Relaxed structures from a DFT study of Ni(PF3)4 adsorbed on bare Cu(111)

They can include metastable forms and reference structures, such as a clean host or a free molecule. Learned potentials proposed many of the starting structures, and made any amorphous part.

A slab (64 Cu, 12 F, 1 Ni and 4 P atoms), relaxed in r2SCAN+rVV10 with the first 32 atoms held:
81
Lattice="10.07 0 0 -5.035 8.7209 0 0 0 27" pbc="T T F"
Cu 0 1.454 5
Cu 2.518 1.454 5
Cu 5.035 1.454 5
Cu 7.553 1.454 5
Cu -1.259 3.634 5
Cu 1.259 3.634 5
Cu 3.776 3.634 5
Cu 6.294 3.634 5
Cu -2.518 5.814 5
Cu 0 5.814 5
Cu 2.518 5.814 5
Cu 5.035 5.814 5
Cu -3.776 7.994 5
Cu -1.259 7.994 5
Cu 1.259 7.994 5
Cu 3.776 7.994 5
Cu 1.259 0.727 7.056
Cu 3.776 0.727 7.056
Cu 6.294 0.727 7.056
Cu 8.811 0.727 7.056
Cu 0 2.907 7.056
Cu 2.518 2.907 7.056
Cu 5.035 2.907 7.056
Cu 7.553 2.907 7.056
Cu -1.259 5.087 7.056
Cu 1.259 5.087 7.056
Cu 3.776 5.087 7.056
Cu 6.294 5.087 7.056
Cu -2.518 7.267 7.056
Cu 0 7.267 7.056
Cu 2.518 7.267 7.056
Cu 5.035 7.267 7.056
Cu 2.48 0.021 9.093
Cu 4.998 0.021 9.097
Cu 7.515 0.022 9.098
Cu 10.032 0.021 9.097
Cu 1.222 2.202 9.097
Cu 3.739 2.202 9.097
Cu 6.256 2.202 9.097
Cu 8.774 2.201 9.097
Cu -0.038 4.381 9.098
Cu 2.48 4.382 9.099
Cu 4.998 4.382 9.097
Cu 7.515 4.382 9.097
Cu -1.296 6.562 9.097
Cu 1.222 6.562 9.098
Cu 3.739 6.562 9.099
Cu 6.255 6.562 9.097
Cu -0.048 1.481 11.125
Cu 2.47 1.478 11.123
Cu 4.988 1.481 11.124
Cu 7.505 1.482 11.127
Cu -1.308 3.66 11.127
Cu 1.211 3.662 11.127
Cu 3.729 3.662 11.126
Cu 6.248 3.66 11.127
Cu -2.565 5.84 11.124
Cu -0.047 5.84 11.126
Cu 2.47 5.841 11.135
Cu 4.987 5.84 11.127
Cu -3.821 8.023 11.124
Cu -1.308 8.023 11.123
Cu 1.212 8.021 11.126
Cu 3.728 8.021 11.127
F 4.005 8.147 14.15
F 1.305 3.289 14.162
F 3.67 3.327 14.154
F -0.334 6.032 14.153
F 5.23 6.123 14.172
F 0.81 8.103 14.172
P 2.481 3.863 15.014
P 0.721 6.793 15.018
P 4.138 6.854 15.017
Ni 2.448 5.835 15.638
F 2.503 2.749 16.11
F -0.257 7.322 16.115
F 5.084 7.441 16.113
P 2.448 5.832 17.71
F 3.333 4.798 18.47
F 1.111 5.581 18.471
F 2.9 7.114 18.474

A slab (64 Cu, 12 F, 1 Ni and 4 P atoms), relaxed in r2SCAN+rVV10 with the first 32 atoms held:
81
Lattice="10.07 0 0 -5.035 8.7209 0 0 0 27" pbc="T T F"
Cu 0 1.454 5
Cu 2.518 1.454 5
Cu 5.035 1.454 5
Cu 7.553 1.454 5
Cu -1.259 3.634 5
Cu 1.259 3.634 5
Cu 3.776 3.634 5
Cu 6.294 3.634 5
Cu -2.518 5.814 5
Cu 0 5.814 5
Cu 2.518 5.814 5
Cu 5.035 5.814 5
Cu -3.776 7.994 5
Cu -1.259 7.994 5
Cu 1.259 7.994 5
Cu 3.776 7.994 5
Cu 1.259 0.727 7.056
Cu 3.776 0.727 7.056
Cu 6.294 0.727 7.056
Cu 8.811 0.727 7.056
Cu 0 2.907 7.056
Cu 2.518 2.907 7.056
Cu 5.035 2.907 7.056
Cu 7.553 2.907 7.056
Cu -1.259 5.087 7.056
Cu 1.259 5.087 7.056
Cu 3.776 5.087 7.056
Cu 6.294 5.087 7.056
Cu -2.518 7.267 7.056
Cu 0 7.267 7.056
Cu 2.518 7.267 7.056
Cu 5.035 7.267 7.056
Cu 2.48 0.021 9.098
Cu 4.997 0.023 9.095
Cu 7.515 0.022 9.098
Cu 10.033 0.022 9.097
Cu 1.221 2.201 9.097
Cu 3.739 2.202 9.098
Cu 6.257 2.202 9.097
Cu 8.775 2.201 9.097
Cu -0.037 4.382 9.098
Cu 2.48 4.382 9.097
Cu 4.998 4.382 9.098
Cu 7.516 4.382 9.098
Cu -1.297 6.561 9.096
Cu 1.223 6.562 9.095
Cu 3.739 6.562 9.098
Cu 6.256 6.562 9.098
Cu -0.047 1.481 11.129
Cu 2.47 1.481 11.126
Cu 4.989 1.481 11.126
Cu 7.507 1.482 11.126
Cu -1.306 3.66 11.126
Cu 1.213 3.659 11.126
Cu 3.73 3.661 11.127
Cu 6.247 3.662 11.128
Cu -2.564 5.842 11.127
Cu -0.045 5.844 11.124
Cu 2.47 5.841 11.127
Cu 4.988 5.841 11.128
Cu -3.825 8.022 11.126
Cu -1.304 8.019 11.125
Cu 1.208 8.021 11.125
Cu 3.73 8.022 11.126
F 2.967 0.469 14.196
F 5.146 1.389 14.172
F -0.555 4.608 14.185
F 2.373 5.853 14.185
F -2.446 6.029 14.186
F 2.663 8.2 14.187
P 4.278 0.427 15.044
P -1.17 5.757 15.046
P 1.973 7.093 15.045
Ni 0.015 7.333 15.674
F 3.852 1.462 16.133
F -1.842 4.862 16.135
F 3.083 6.955 16.135
P 0.016 7.336 17.746
F -0.089 5.981 18.511
F 1.243 7.924 18.507
F -1.105 8.106 18.509

A slab (64 Cu, 12 F, 1 Ni and 4 P atoms), relaxed in r2SCAN+rVV10 with the first 32 atoms held:
81
Lattice="10.07 0 0 -5.035 8.7209 0 0 0 27" pbc="T T F"
Cu 0 1.454 5
Cu 2.518 1.454 5
Cu 5.035 1.454 5
Cu 7.553 1.454 5
Cu -1.259 3.634 5
Cu 1.259 3.634 5
Cu 3.776 3.634 5
Cu 6.294 3.634 5
Cu -2.518 5.814 5
Cu 0 5.814 5
Cu 2.518 5.814 5
Cu 5.035 5.814 5
Cu -3.776 7.994 5
Cu -1.259 7.994 5
Cu 1.259 7.994 5
Cu 3.776 7.994 5
Cu 1.259 0.727 7.056
Cu 3.776 0.727 7.056
Cu 6.294 0.727 7.056
Cu 8.811 0.727 7.056
Cu 0 2.907 7.056
Cu 2.518 2.907 7.056
Cu 5.035 2.907 7.056
Cu 7.553 2.907 7.056
Cu -1.259 5.087 7.056
Cu 1.259 5.087 7.056
Cu 3.776 5.087 7.056
Cu 6.294 5.087 7.056
Cu -2.518 7.267 7.056
Cu 0 7.267 7.056
Cu 2.518 7.267 7.056
Cu 5.035 7.267 7.056
Cu 2.481 0.022 9.097
Cu 4.998 0.021 9.097
Cu 7.515 0.022 9.097
Cu 10.034 0.021 9.097
Cu 1.222 2.202 9.098
Cu 3.739 2.201 9.097
Cu 6.258 2.201 9.096
Cu 8.775 2.201 9.097
Cu -0.037 4.383 9.096
Cu 2.481 4.381 9.098
Cu 4.997 4.383 9.095
Cu 7.515 4.382 9.098
Cu -1.296 6.561 9.097
Cu 1.222 6.562 9.097
Cu 3.739 6.562 9.098
Cu 6.257 6.562 9.098
Cu -0.046 1.48 11.129
Cu 2.471 1.481 11.127
Cu 4.99 1.481 11.125
Cu 7.506 1.481 11.127
Cu -1.304 3.661 11.123
Cu 1.211 3.66 11.126
Cu 3.733 3.661 11.127
Cu 6.242 3.66 11.125
Cu -2.564 5.841 11.128
Cu -0.047 5.841 11.128
Cu 2.47 5.841 11.127
Cu 4.989 5.84 11.125
Cu -3.822 8.023 11.127
Cu -1.306 8.019 11.125
Cu 1.214 8.019 11.126
Cu 3.729 8.023 11.126
F 4.87 0.819 14.141
F 4.846 6.349 14.149
F 2.8 1.961 14.205
F 7.657 2.41 14.226
F -2.427 4.774 14.215
F 2.788 5.185 14.202
P 4.123 1.866 15.029
P 4.108 5.291 15.03
P 7.077 3.592 15.064
Ni 5.094 3.583 15.653
F 3.612 0.876 16.126
F 3.582 6.272 16.129
F -1.903 3.605 16.185
P 5.074 3.582 17.724
F 5.662 2.358 18.489
F 3.711 3.678 18.474
F 5.83 4.708 18.491

A slab (64 Cu, 12 F, 1 Ni and 4 P atoms), relaxed in r2SCAN+rVV10 with the first 32 atoms held:
81
Lattice="10.07 0 0 -5.035 8.7209 0 0 0 27" pbc="T T F"
Cu 0 1.454 5
Cu 2.518 1.454 5
Cu 5.035 1.454 5
Cu 7.553 1.454 5
Cu -1.259 3.634 5
Cu 1.259 3.634 5
Cu 3.776 3.634 5
Cu 6.294 3.634 5
Cu -2.518 5.814 5
Cu 0 5.814 5
Cu 2.518 5.814 5
Cu 5.035 5.814 5
Cu -3.776 7.994 5
Cu -1.259 7.994 5
Cu 1.259 7.994 5
Cu 3.776 7.994 5
Cu 1.259 0.727 7.056
Cu 3.776 0.727 7.056
Cu 6.294 0.727 7.056
Cu 8.811 0.727 7.056
Cu 0 2.907 7.056
Cu 2.518 2.907 7.056
Cu 5.035 2.907 7.056
Cu 7.553 2.907 7.056
Cu -1.259 5.087 7.056
Cu 1.259 5.087 7.056
Cu 3.776 5.087 7.056
Cu 6.294 5.087 7.056
Cu -2.518 7.267 7.056
Cu 0 7.267 7.056
Cu 2.518 7.267 7.056
Cu 5.035 7.267 7.056
Cu 2.478 0.034 9.115
Cu 5.005 0.02 9.084
Cu 7.527 0.021 9.103
Cu 10.028 0.03 9.124
Cu 1.221 2.19 9.124
Cu 3.72 2.189 9.116
Cu 6.281 2.192 9.091
Cu 8.794 2.2 9.122
Cu -0.033 4.371 9.115
Cu 2.478 4.369 9.09
Cu 4.998 4.374 9.08
Cu 7.527 4.375 9.096
Cu -1.292 6.562 9.09
Cu 1.23 6.558 9.087
Cu 3.741 6.567 9.098
Cu 6.256 6.572 9.092
Cu 4.997 1.475 11.086
Cu -1.301 3.729 11.135
Cu 1.234 3.662 11.142
Cu 3.735 3.661 11.112
Cu 6.231 3.665 11.092
Cu 2.463 5.814 11.106
Cu 5 5.817 11.105
Cu -2.566 5.866 11.106
Cu -0.037 5.863 11.113
Cu 3.729 7.946 11.133
Cu -3.804 8.013 11.14
Cu -1.299 8.02 11.114
Cu 1.198 8.005 11.098
Cu 0.006 1.481 11.202
Cu 7.498 1.476 11.153
Cu 2.454 1.479 11.279
P 8.701 1.474 13.093
F -1.503 3.288 13.17
F 3.557 8.4 13.193
F 4.017 0.35 13.709
Ni 0.909 1.504 13.716
F 3.948 2.775 13.717
P 3.019 1.535 13.976
F 0.575 4.685 14.1
F 5.665 7.038 14.095
F 7.875 1.483 14.447
P 0.619 3.301 14.816
P -4.373 8.421 14.816
F 3.266 1.533 15.527
F -0.619 3.446 15.735
F 4.472 8.252 15.75
F 1.707 3.67 15.871
F -3.265 8.064 15.855

A slab (64 Cu, 12 F, 1 Ni and 4 P atoms), relaxed in r2SCAN+rVV10 with the first 32 atoms held:
81
Lattice="10.07 0 0 -5.035 8.7209 0 0 0 27" pbc="T T F"
Cu 0 1.454 5
Cu 2.518 1.454 5
Cu 5.035 1.454 5
Cu 7.553 1.454 5
Cu -1.259 3.634 5
Cu 1.259 3.634 5
Cu 3.776 3.634 5
Cu 6.294 3.634 5
Cu -2.518 5.814 5
Cu 0 5.814 5
Cu 2.518 5.814 5
Cu 5.035 5.814 5
Cu -3.776 7.994 5
Cu -1.259 7.994 5
Cu 1.259 7.994 5
Cu 3.776 7.994 5
Cu 1.259 0.727 7.056
Cu 3.776 0.727 7.056
Cu 6.294 0.727 7.056
Cu 8.811 0.727 7.056
Cu 0 2.907 7.056
Cu 2.518 2.907 7.056
Cu 5.035 2.907 7.056
Cu 7.553 2.907 7.056
Cu -1.259 5.087 7.056
Cu 1.259 5.087 7.056
Cu 3.776 5.087 7.056
Cu 6.294 5.087 7.056
Cu -2.518 7.267 7.056
Cu 0 7.267 7.056
Cu 2.518 7.267 7.056
Cu 5.035 7.267 7.056
Cu 2.482 0.019 9.089
Cu 5.001 0.018 9.087
Cu 7.525 0.015 9.096
Cu 10.028 0.037 9.127
Cu 1.207 2.199 9.124
Cu 3.733 2.208 9.098
Cu 6.252 2.207 9.088
Cu 8.784 2.196 9.099
Cu -0.028 4.38 9.096
Cu 2.49 4.385 9.101
Cu 4.991 4.385 9.095
Cu 7.509 4.381 9.085
Cu 1.244 6.549 9.116
Cu -1.289 6.561 9.087
Cu 3.743 6.554 9.103
Cu 6.246 6.562 9.1
Cu 2.469 1.463 11.113
Cu 4.986 1.463 11.105
Cu 7.471 1.477 11.095
Cu -1.315 3.691 11.099
Cu 1.222 3.682 11.112
Cu 6.239 3.667 11.113
Cu -2.547 5.848 11.097
Cu -0.045 5.849 11.124
Cu -3.814 8.025 11.115
Cu -1.3 8.018 11.117
Cu 1.207 8.021 11.114
Cu 3.722 8.008 11.123
Cu -0.072 1.494 11.25
Cu 3.734 3.628 11.158
Cu 2.483 5.84 11.208
Cu 5.016 5.842 11.165
Ni 3.834 5.024 13.211
P -0.471 1.793 13.354
F 8.128 1.854 13.88
F 2.679 2.029 13.856
F -3.775 7.074 13.863
F 5.032 2.207 14.021
F 6.874 4.786 14.047
F 0.797 5.9 13.962
F 2.328 7.712 14.04
F 0.06 3.077 14.069
P 3.774 3.141 14.071
P 5.592 5.689 14.084
P 2.339 6.143 14.115
F 0.067 0.741 14.37
F 3.641 3.185 15.631
F 5.495 5.805 15.644
F 2.368 6.042 15.678

The free adsorbate (12 F, 1 Ni and 4 P atoms), relaxed in r2SCAN+rVV10:
17
pbc="F F F"
Ni 0 0 -0.003
F 2.774 0.263 -1.455
P 1.652 1.034 -0.694
F 2.561 1.792 0.323
F 1.457 2.196 -1.716
F 0.882 1.039 2.828
P 0.006 -0.001 2.065
F 0.473 -1.279 2.828
F -1.33 0.234 2.834
F -2.837 1.306 0.336
P -1.724 0.917 -0.684
F -1.619 2.285 -1.424
F -2.628 0.179 -1.719
F -1.144 -2.518 -1.494
P 0.066 -1.95 -0.69
F 0.212 -3.117 0.335
F 1.199 -2.381 -1.671

A slab (64 Cu, 12 F, 1 Ni and 4 P atoms), relaxed in rev-vdW-DF2 with the first 32 atoms held:
81
Lattice="10.204 0 0 -5.102 8.8369 0 0 0 27.3591" pbc="T T F"
Cu 0 1.473 5.066
Cu 2.551 1.473 5.066
Cu 5.102 1.473 5.066
Cu 7.653 1.473 5.066
Cu -1.276 3.682 5.066
Cu 1.276 3.682 5.066
Cu 3.826 3.682 5.066
Cu 6.378 3.682 5.066
Cu -2.551 5.891 5.066
Cu 0 5.891 5.066
Cu 2.551 5.891 5.066
Cu 5.102 5.891 5.066
Cu -3.826 8.1 5.066
Cu -1.276 8.1 5.066
Cu 1.276 8.1 5.066
Cu 3.826 8.1 5.066
Cu 1.276 0.737 7.15
Cu 3.826 0.737 7.15
Cu 6.378 0.737 7.15
Cu 8.928 0.737 7.15
Cu 0 2.946 7.15
Cu 2.551 2.946 7.15
Cu 5.102 2.946 7.15
Cu 7.653 2.946 7.15
Cu -1.276 5.155 7.15
Cu 1.276 5.155 7.15
Cu 3.826 5.155 7.15
Cu 6.378 5.155 7.15
Cu -2.551 7.364 7.15
Cu 0 7.364 7.15
Cu 2.552 7.364 7.15
Cu 5.102 7.364 7.15
Cu 2.517 0.019 9.214
Cu 5.068 0.019 9.216
Cu 7.619 0.02 9.216
Cu 10.17 0.019 9.216
Cu 1.242 2.229 9.216
Cu 3.793 2.229 9.216
Cu 6.344 2.229 9.217
Cu 8.895 2.229 9.216
Cu -0.035 4.437 9.216
Cu 2.517 4.438 9.216
Cu 5.069 4.437 9.216
Cu 7.619 4.438 9.217
Cu -1.309 6.647 9.216
Cu 1.242 6.647 9.215
Cu 3.793 6.647 9.216
Cu 6.344 6.647 9.216
Cu -0.041 1.496 11.276
Cu 2.51 1.495 11.275
Cu 5.061 1.496 11.276
Cu 7.612 1.497 11.277
Cu -1.317 3.705 11.277
Cu 1.235 3.707 11.273
Cu 3.785 3.707 11.274
Cu 6.337 3.705 11.277
Cu -2.592 5.915 11.276
Cu -0.04 5.915 11.273
Cu 2.51 5.915 11.28
Cu 5.06 5.914 11.274
Cu -3.866 8.125 11.275
Cu -1.317 8.125 11.274
Cu 1.236 8.123 11.273
Cu 3.785 8.123 11.273
F 1.271 3.375 14.51
F 3.661 3.354 14.52
F 5.298 6.145 14.517
F -0.329 6.188 14.516
F 0.884 8.249 14.514
F 4.118 8.223 14.514
P 2.467 3.922 15.384
P 0.758 6.936 15.384
P 4.223 6.91 15.384
Ni 2.483 5.923 16.015
F 2.453 2.795 16.492
F -0.213 7.509 16.492
F 5.202 7.468 16.492
P 2.482 5.923 18.115
F 3.663 5.216 18.885
F 1.278 5.253 18.883
F 2.503 7.299 18.884

A slab (64 Cu, 12 F, 1 Ni and 4 P atoms), relaxed in vdW-DF2 with the first 32 atoms held:
81
Lattice="10.6168 0 0 -5.3084 9.1944 0 0 0 28.4661" pbc="T T F"
Cu 0 1.533 5.271
Cu 2.655 1.533 5.271
Cu 5.308 1.533 5.271
Cu 7.963 1.533 5.271
Cu -1.327 3.831 5.271
Cu 1.327 3.831 5.271
Cu 3.981 3.831 5.271
Cu 6.636 3.831 5.271
Cu -2.655 6.13 5.271
Cu 0 6.13 5.271
Cu 2.655 6.13 5.271
Cu 5.308 6.13 5.271
Cu -3.981 8.428 5.271
Cu -1.327 8.428 5.271
Cu 1.327 8.428 5.271
Cu 3.981 8.428 5.271
Cu 1.327 0.766 7.439
Cu 3.981 0.766 7.439
Cu 6.636 0.766 7.439
Cu 9.289 0.766 7.439
Cu 0 3.065 7.439
Cu 2.655 3.065 7.439
Cu 5.308 3.065 7.439
Cu 7.963 3.065 7.439
Cu -1.327 5.363 7.439
Cu 1.327 5.363 7.439
Cu 3.981 5.363 7.439
Cu 6.636 5.363 7.439
Cu -2.655 7.662 7.439
Cu 0 7.662 7.439
Cu 2.655 7.662 7.439
Cu 5.308 7.662 7.439
Cu 2.631 0.013 9.585
Cu 5.285 0.013 9.588
Cu 7.939 0.015 9.587
Cu 10.594 0.013 9.588
Cu 1.304 2.311 9.588
Cu 3.958 2.311 9.588
Cu 6.612 2.312 9.589
Cu 9.267 2.312 9.589
Cu -0.025 4.609 9.587
Cu 2.631 4.61 9.585
Cu 5.287 4.609 9.587
Cu 7.939 4.61 9.589
Cu -1.351 6.909 9.588
Cu 1.304 6.909 9.585
Cu 3.958 6.909 9.586
Cu 6.612 6.909 9.588
Cu -0.024 1.545 11.743
Cu 2.631 1.543 11.74
Cu 5.285 1.545 11.743
Cu 7.939 1.546 11.745
Cu -1.351 3.844 11.744
Cu 1.303 3.845 11.735
Cu 3.958 3.845 11.737
Cu 6.612 3.843 11.745
Cu -2.678 6.142 11.743
Cu -0.022 6.142 11.736
Cu 2.63 6.143 11.742
Cu 5.284 6.141 11.736
Cu -4.003 8.442 11.74
Cu -1.352 8.442 11.74
Cu 1.305 8.44 11.736
Cu 3.957 8.441 11.737
F 3.728 3.489 15.031
F 1.308 3.563 15.026
F 5.468 6.321 15.034
F -0.27 6.481 15.029
F 4.312 8.449 15.028
F 0.999 8.544 15.04
P 2.533 4.082 15.914
P 4.4 7.122 15.916
P 0.837 7.218 15.92
Ni 2.591 6.139 16.579
F 2.495 2.935 17.03
F 5.406 7.671 17.033
F -0.142 7.813 17.037
P 2.596 6.133 18.748
F 3.631 5.193 19.52
F 1.269 5.704 19.528
F 2.892 7.494 19.53

The free adsorbate (12 F, 1 Ni and 4 P atoms), relaxed in rev-vdW-DF2:
17
pbc="F F F"
Ni -0.001 0 0.001
F -3.014 0.895 0.464
P -2.068 -0.111 -0.299
F -2.83 -1.446 0.058
F -2.649 0.094 -1.752
F 0.473 -3.097 -0.514
P 0.924 -1.639 -0.911
F 2.481 -1.835 -0.749
F 0.843 -1.799 -2.479
F 0.425 2.088 -2.355
P 0.731 1.769 -0.84
F 0.292 3.156 -0.228
F 2.288 2.023 -0.869
F 1.856 0.373 2.551
P 0.411 -0.019 2.05
F 0.256 -1.367 2.858
F -0.419 0.914 3.014

The free adsorbate (12 F, 1 Ni and 4 P atoms), relaxed in vdW-DF2:
17
pbc="F F F"
Ni -0.001 0.001 0.001
F -3.122 0.099 0.934
P -2.14 -0.113 -0.309
F -2.777 -1.465 -0.873
F -2.837 0.906 -1.323
F 0.016 -3.014 -1.235
P 0.935 -1.795 -0.763
F 1.935 -2.615 0.175
F 1.866 -1.697 -2.057
F -0.178 2.589 -1.973
P 0.791 1.722 -1.045
F 1.43 2.921 -0.203
F 1.983 1.518 -2.089
F 1.131 1.506 2.661
P 0.413 0.187 2.117
F 1.354 -0.893 2.825
F -0.801 0.144 3.156

A slab (64 Cu, 12 F, 1 Ni and 4 P atoms), relaxed in rev-vdW-DF2 with the first 32 atoms held:
81
Lattice="10.204 0 0 -5.102 8.8369 0 0 0 27.3591" pbc="T T F"
Cu 0 1.473 5.066
Cu 2.551 1.473 5.066
Cu 5.102 1.473 5.066
Cu 7.653 1.473 5.066
Cu -1.276 3.682 5.066
Cu 1.276 3.682 5.066
Cu 3.826 3.682 5.066
Cu 6.378 3.682 5.066
Cu -2.551 5.891 5.066
Cu 0 5.891 5.066
Cu 2.551 5.891 5.066
Cu 5.102 5.891 5.066
Cu -3.826 8.1 5.066
Cu -1.276 8.1 5.066
Cu 1.276 8.1 5.066
Cu 3.826 8.1 5.066
Cu 1.276 0.737 7.15
Cu 3.826 0.737 7.15
Cu 6.378 0.737 7.15
Cu 8.928 0.737 7.15
Cu 0 2.946 7.15
Cu 2.551 2.946 7.15
Cu 5.102 2.946 7.15
Cu 7.653 2.946 7.15
Cu -1.276 5.155 7.15
Cu 1.276 5.155 7.15
Cu 3.826 5.155 7.15
Cu 6.378 5.155 7.15
Cu -2.551 7.364 7.15
Cu 0 7.364 7.15
Cu 2.552 7.364 7.15
Cu 5.102 7.364 7.15
Cu 2.517 0.018 9.205
Cu 5.07 0.016 9.204
Cu 7.626 0.013 9.211
Cu 10.163 0.038 9.246
Cu 1.222 2.226 9.243
Cu 3.784 2.239 9.216
Cu 6.336 2.235 9.202
Cu 8.905 2.223 9.221
Cu -0.026 4.437 9.211
Cu 2.526 4.442 9.22
Cu 5.058 4.443 9.214
Cu 7.611 4.439 9.201
Cu -1.304 6.647 9.204
Cu 1.265 6.634 9.235
Cu 3.794 6.639 9.222
Cu 6.329 6.648 9.217
Cu 5.055 1.481 11.247
Cu 7.572 1.492 11.232
Cu -1.33 3.739 11.241
Cu -2.579 5.924 11.239
Cu 2.505 1.482 11.252
Cu 1.242 3.728 11.254
Cu 3.789 3.678 11.31
Cu 6.326 3.712 11.256
Cu -0.04 5.923 11.267
Cu 5.083 5.917 11.316
Cu -3.862 8.13 11.256
Cu -1.314 8.123 11.264
Cu 1.229 8.121 11.259
Cu 3.776 8.113 11.265
Cu -0.071 1.513 11.41
Cu 2.528 5.909 11.364
Ni 3.917 5.076 13.41
P -0.472 1.804 13.566
F 8.24 1.865 14.087
F 2.741 2.048 14.064
F -3.797 7.15 14.074
F 5.121 2.224 14.243
F 6.999 4.837 14.249
F 0.847 5.957 14.187
F 2.392 7.797 14.248
F 0.063 3.105 14.288
P 3.849 3.169 14.291
P 5.701 5.748 14.299
P 2.406 6.211 14.336
F 0.07 0.737 14.592
F 3.706 3.215 15.867
F 5.609 5.858 15.877
F 2.443 6.119 15.917

A slab (64 Cu, 12 F, 1 Ni and 4 P atoms), relaxed in vdW-DF2 with the first 32 atoms held:
81
Lattice="10.6168 0 0 -5.3084 9.1944 0 0 0 28.4661" pbc="T T F"
Cu 0 1.533 5.271
Cu 2.655 1.533 5.271
Cu 5.308 1.533 5.271
Cu 7.963 1.533 5.271
Cu -1.327 3.831 5.271
Cu 1.327 3.831 5.271
Cu 3.981 3.831 5.271
Cu 6.636 3.831 5.271
Cu -2.655 6.13 5.271
Cu 0 6.13 5.271
Cu 2.655 6.13 5.271
Cu 5.308 6.13 5.271
Cu -3.981 8.428 5.271
Cu -1.327 8.428 5.271
Cu 1.327 8.428 5.271
Cu 3.981 8.428 5.271
Cu 1.327 0.766 7.439
Cu 3.981 0.766 7.439
Cu 6.636 0.766 7.439
Cu 9.289 0.766 7.439
Cu 0 3.065 7.439
Cu 2.655 3.065 7.439
Cu 5.308 3.065 7.439
Cu 7.963 3.065 7.439
Cu -1.327 5.363 7.439
Cu 1.327 5.363 7.439
Cu 3.981 5.363 7.439
Cu 6.636 5.363 7.439
Cu -2.655 7.662 7.439
Cu 0 7.662 7.439
Cu 2.655 7.662 7.439
Cu 5.308 7.662 7.439
Cu 2.629 0.012 9.571
Cu 5.282 0.01 9.572
Cu 7.941 0.006 9.572
Cu 10.587 0.041 9.625
Cu 1.277 2.305 9.621
Cu 3.947 2.333 9.592
Cu 6.6 2.318 9.563
Cu 9.281 2.304 9.609
Cu -0.018 4.615 9.572
Cu 2.641 4.615 9.588
Cu 5.271 4.619 9.589
Cu 7.928 4.617 9.562
Cu -1.347 6.914 9.572
Cu 1.329 6.894 9.607
Cu 3.959 6.901 9.59
Cu 6.587 6.908 9.594
Cu 2.628 1.533 11.7
Cu 5.277 1.532 11.703
Cu 7.889 1.54 11.679
Cu 6.61 3.846 11.699
Cu -1.367 3.889 11.685
Cu 1.304 3.87 11.69
Cu -2.667 6.156 11.693
Cu -0.022 6.154 11.726
Cu -4 8.446 11.71
Cu -1.35 8.442 11.73
Cu 1.296 8.438 11.718
Cu 3.943 8.435 11.702
Cu 3.964 3.836 11.803
Cu 2.661 6.128 11.836
Cu 5.291 6.135 11.808
Cu -0.053 1.563 11.945
Ni 4.116 5.252 14.11
P -0.392 1.814 14.293
F 2.869 2.166 14.692
F -4.004 7.421 14.717
F 8.703 1.862 14.787
F 0.975 6.157 14.83
F 5.279 2.295 14.896
F 7.305 5.102 14.873
F 2.518 8.035 14.885
F 0.123 3.154 15.002
P 4.009 3.276 14.981
P 5.959 5.976 14.985
P 2.547 6.43 15.027
F 0.163 0.75 15.345
F 3.858 3.274 16.576
F 5.92 6.081 16.584
F 2.55 6.376 16.628
